Relaxed crystal structures

CsAgHfTe3 (Cmcm), relaxed in r2SCAN:
{"group": "Cmcm", "cell": {"a": 4.251, "b": 17.063, "c": 11.232}, "sites": [["Cs", "4c", 0, 0.7521, 0.25], ["Ag", "4c", 0, 0.4574, 0.25], ["Hf", "4a", 0, 0, 0], ["Te", "8f", 0, 0.3833, 0.0348], ["Te", "4c", 0, 0.0616, 0.25]]}

CsAgThTe3 (Cmcm), relaxed in r2SCAN:
{"group": "Cmcm", "cell": {"a": 4.582, "b": 16.952, "c": 11.814}, "sites": [["Cs", "4c", 0, 0.7477, 0.25], ["Ag", "4c", 0, 0.4647, 0.25], ["Th", "4a", 0, 0, 0], ["Te", "8f", 0, 0.3763, 0.0495], ["Te", "4c", 0, 0.0643, 0.25]]}

CsAgPaAsSe2 (Cmcm), relaxed in r2SCAN:
{"group": "Cmcm", "cell": {"a": 4.288, "b": 15.817, "c": 10.731}, "sites": [["Cs", "4c", 0, 0.7433, 0.25], ["Ag", "4c", 0, 0.4635, 0.25], ["Pa", "4a", 0, 0, 0], ["Se", "8f", 0, 0.3824, 0.0362], ["As", "4c", 0, 0.0549, 0.25]]}

CsAgPaSbSe2 (Cmcm), relaxed in r2SCAN:
{"group": "Cmcm", "cell": {"a": 4.313, "b": 16.429, "c": 11.176}, "sites": [["Cs", "4c", 0, 0.7602, 0.25], ["Ag", "4c", 0, 0.469, 0.25], ["Pa", "4a", 0, 0, 0], ["Se", "8f", 0, 0.3894, 0.0444], ["Sb", "4c", 0, 0.0712, 0.25]]}

KAgPaAsSe2 (Cmcm), relaxed in r2SCAN:
{"group": "Cmcm", "cell": {"a": 4.263, "b": 14.46, "c": 10.686}, "sites": [["K", "4c", 0, 0.7434, 0.25], ["Ag", "4c", 0, 0.4617, 0.25], ["Pa", "4a", 0, 0, 0], ["Se", "8f", 0, 0.371, 0.0381], ["As", "4c", 0, 0.0627, 0.25]]}

CsAg2PaTe4 (C2/m), relaxed in r2SCAN:
{"group": "C2/m", "cell": {"a": 15.772, "b": 4.489, "c": 10.543, "beta": 129.23}, "sites": [["Pa", "2a", 0, 0, 0], ["Cs", "2c", 0, 0, 0.5], ["Ag", "4i", 0.6826, 0, 0.9923], ["Te", "4i", 0.2438, 0, 0.1989], ["Te", "4i", 0.4545, 0, 0.7671]]}

KAg2PaTe4 (C2/m), relaxed in r2SCAN:
{"group": "C2/m", "cell": {"a": 15.604, "b": 4.445, "c": 10.317, "beta": 131.67}, "sites": [["Pa", "2a", 0, 0, 0], ["K", "2c", 0, 0, 0.5], ["Ag", "4i", 0.6845, 0, 0.9953], ["Te", "4i", 0.2556, 0, 0.2169], ["Te", "4i", 0.4463, 0, 0.7522]]}

CsAg2PaTe2S2 (C2/m), relaxed in r2SCAN:
{"group": "C2/m", "cell": {"a": 15.323, "b": 4.211, "c": 9.421, "beta": 124.1}, "sites": [["Pa", "2a", 0, 0, 0], ["Cs", "2c", 0, 0, 0.5], ["Ag", "4i", 0.685, 0, 0.9933], ["Te", "4i", 0.2377, 0, 0.2278], ["S", "4i", 0.4858, 0, 0.8073]]}

CsAg2PaTe2S2 (C2/m), relaxed in r2SCANh:
{"group": "C2/m", "cell": {"a": 15.308, "b": 4.205, "c": 9.42, "beta": 124.17}, "sites": [["Pa", "2a", 0, 0, 0], ["Cs", "2c", 0, 0, 0.5], ["Ag", "4i", 0.685, 0, 0.9934], ["Te", "4i", 0.2373, 0, 0.2273], ["S", "4i", 0.4855, 0, 0.8074]]}
